Relaxed point defects in Ag2MgSiTe4 (I-4)

Each is one defect in a periodic cell, named by the atoms that it adds and removes. Nearby atoms may have rearranged, and its site needn't be the most stable one. Unless it was free, the lattice is the bulk crystal's, which may come from another functional.

One Mg vacancy (Ag12Mg5Si6Te24, charge -1, atomic moments summing to 0.7 μB), relaxed in r2SCAN:
47
Lattice="-9.5751 3.1917 -6.1394 -3.1917 9.5751 6.1394 3.1917 9.5751 -6.1394" pbc="T T T"
Ag -6.304 9.463 -9.287
Mg -3.207 12.731 -9.207
Ag -6.384 15.963 -9.189
Te -7.846 7.851 -7.588
Te -4.902 11.234 -7.575
Te -7.833 14.229 -7.57
Ag -3.052 9.409 -6.267
Si -6.354 6.33 -6.167
Ag -9.557 9.585 -6.134
Ag 3.18 9.57 -6.139
Si -6.319 12.776 -6.106
Si -0.019 12.758 -6.146
Ag -9.507 16.037 -6.064
Si -6.398 19.144 -6.13
Ag -3.294 15.867 -6.037
Te -7.868 4.906 -4.679
Te 1.508 7.826 -4.667
Te -4.916 7.859 -4.7
Te -7.865 11.325 -4.68
Te -1.506 11.263 -4.717
Te -7.668 17.578 -4.619
Te -5.099 14.344 -4.547
Ag -3.208 12.855 -3.168
Ag -3.216 6.363 -3.098
Mg -6.372 9.599 -3.074
Mg 0.017 9.571 -3.057
Ag -9.476 12.883 -2.962
Ag -3.348 19.09 -2.983
Te -7.998 14.733 -1.596
Te -4.737 17.149 -1.619
Te -1.769 1.697 -1.478
Te -8.093 8.114 -1.457
Te -1.746 8.089 -1.464
Te -11.019 11.085 -1.475
Te -4.64 11.099 -1.463
Te -4.694 4.676 -1.431
Te -1.696 14.464 -1.438
Ag -6.49 12.893 -0.112
Si -3.213 9.58 -0.003
Si -3.206 15.989 -0.03
Te -8.074 11.08 1.409
Te -4.658 14.477 1.435
Te -1.728 4.655 1.455
Te -4.717 8.134 1.46
Te -1.691 11.022 1.457
Mg -3.207 6.413 3.067
Mg -3.19 12.756 3.067

One interstitial Te atom (Ag12Mg6Si6Te25, charge -3, atomic moments summing to 0.6 μB), loosely relaxed in r2SCAN:
49
Lattice="-9.5751 3.1917 -6.1394 -3.1917 9.5751 6.1394 3.1917 9.5751 -6.1394" pbc="T T T"
Ag -6.516 9.65 -9.286
Te -7.649 14.15 -7.788
Te -7.956 7.858 -7.726
Te -4.884 11.219 -7.639
Si -6.441 6.458 -6.228
Si -6.367 12.69 -6.209
Ag -3.356 15.673 -6.238
Ag -3.264 9.668 -5.975
Si -6.195 18.975 -6.013
Ag -8.783 15.48 -5.649
Te -8.037 11.291 -4.881
Te -7.949 4.955 -4.829
Te 1.515 8.03 -4.815
Te -5.077 7.93 -4.663
Te -4.926 14.074 -4.661
Te -1.511 11.405 -4.618
Te -7.722 17.664 -4.455
Ag -9.678 6.546 -3.328
Mg -6.481 3.196 -3.205
Ag -3.258 6.482 -3.13
Mg -6.659 9.632 -3.091
Mg -0.056 9.565 -3.075
Ag -9.335 12.95 -3.119
Mg -6.213 15.898 -2.981
Ag -3.145 12.76 -2.813
Te -1.817 15.018 -1.757
Te -4.762 4.678 -1.603
Te -4.936 11.062 -1.563
Te -1.765 2.012 -1.482
Te -8.126 7.906 -1.485
Te -1.804 8.163 -1.495
Te -8.008 14.537 -1.364
Te -4.782 17.644 -1.366
Te -10.729 10.9 -1.28
Ag -0.211 6.286 -0.156
Si -3.232 16.136 -0.075
Si -3.304 3.324 -0.016
Te -1.821 12.062 0.047
Si -3.215 9.772 0.131
Ag -6.321 12.788 0.086
Te -5.074 8.003 1.157
Te -1.975 4.886 1.529
Te -4.624 14.627 1.463
Te -8.022 11.023 1.555
Mg -2.912 12.672 2.595
Te -2.48 9.917 2.826
Mg -3.251 7.102 3.006
Ag -6.247 9.563 3.157
Ag -3.161 9.615 5.768

Mg in place of one Te atom (Ag12Mg7Si6Te23, charge +1, atomic moments summing to 0.6 μB), relaxed in r2SCAN:
48
Lattice="-9.5751 3.1917 -6.1394 -3.1917 9.5751 6.1394 3.1917 9.5751 -6.1394" pbc="T T T"
Ag -6.273 9.657 -9.426
Ag -6.716 16.208 -8.824
Mg -2.869 12.27 -8.709
Te -7.744 7.936 -7.742
Te -7.844 14.097 -7.62
Te -5.002 11.166 -7.51
Ag -9.418 9.617 -6.23
Ag -9.507 15.924 -6.225
Ag -3.148 9.504 -6.119
Si -6.361 12.745 -6.059
Si -0.038 12.797 -6.12
Si -6.276 19.11 -6.058
Si -6.535 6.317 -6.038
Ag -3.213 15.927 -6.037
Mg -9.145 6.194 -5.783
Te -4.935 7.825 -4.73
Te -1.532 11.285 -4.658
Te -7.807 17.617 -4.712
Te 1.362 7.803 -4.65
Te -7.842 11.281 -4.63
Te -4.91 14.221 -4.603
Ag -3.229 6.375 -3.138
Mg -0.12 9.541 -3.07
Mg -6.301 9.55 -3.08
Ag -9.498 12.828 -3.074
Ag -3.2 12.74 -3.003
Mg -6.406 15.936 -2.977
Te -1.743 8.006 -1.466
Te -1.682 14.481 -1.472
Te -4.595 17.448 -1.485
Te -1.427 1.781 -1.434
Te -4.726 4.757 -1.448
Te -7.998 8.077 -1.405
Te -4.643 11.005 -1.399
Te -8.157 14.505 -1.371
Te -10.861 11.129 -1.337
Ag -0.363 18.667 -0.393
Si -3.149 9.517 -0.001
Ag -6.398 12.76 -0.031
Si -3.215 15.903 -0.028
Te -1.616 10.993 1.381
Te -4.704 14.46 1.413
Te -1.586 4.763 1.459
Te -4.547 8.001 1.477
Te -7.952 10.992 1.534
Mg -3.038 12.813 2.877
Ag -6.157 9.509 3.118
Mg -3.043 6.465 3.245

Si in place of one Te atom (Ag12Mg6Si7Te23, charge -2), relaxed in r2SCAN:
48
Lattice="-9.5751 3.1917 -6.1394 -3.1917 9.5751 6.1394 3.1917 9.5751 -6.1394" pbc="T T T"
Ag -6.404 9.62 -9.195
Te -7.813 7.851 -7.597
Te -4.879 11.328 -7.616
Te -7.824 14.273 -7.606
Si -6.381 12.755 -6.166
Ag -9.562 9.508 -6.144
Ag -3.222 9.567 -6.121
Ag -9.555 15.957 -6.112
Si -6.571 6.21 -5.976
Ag -9.341 3.424 -5.92
Te 1.526 7.904 -4.756
Te -4.928 7.827 -4.736
Te -7.849 11.283 -4.693
Te -1.479 11.292 -4.689
Te -4.919 14.246 -4.69
Te -7.852 17.71 -4.673
Si -7.857 4.92 -4.641
Mg -6.485 3.31 -3.275
Ag -9.414 6.21 -3.313
Ag -3.235 6.402 -3.073
Mg -6.382 9.489 -3.095
Mg 0.041 9.579 -3.084
Ag -3.206 12.764 -3.073
Ag -9.544 12.767 -3.048
Mg -6.419 15.944 -3.05
Te -8.197 8.025 -1.554
Te -4.704 4.631 -1.508
Te -1.708 8.098 -1.462
Te -4.685 11.033 -1.456
Te -1.719 14.48 -1.457
Te -4.646 17.427 -1.459
Te -1.709 1.714 -1.415
Te -11.045 11.073 -1.419
Te -8.125 14.508 -1.443
Ag -6.415 6.386 -0.097
Si -3.208 3.219 -0.022
Si -9.536 9.571 -0.023
Si -3.187 9.575 -0.014
Ag -6.441 12.778 -0.006
Si -3.186 15.961 0.016
Te -4.671 8.082 1.415
Te -1.738 4.646 1.495
Te -8.076 11.014 1.492
Te -1.73 11.038 1.477
Te -4.678 14.487 1.456
Mg -3.167 6.407 3.084
Ag -6.327 9.573 3.089
Mg -3.19 12.8 3.121
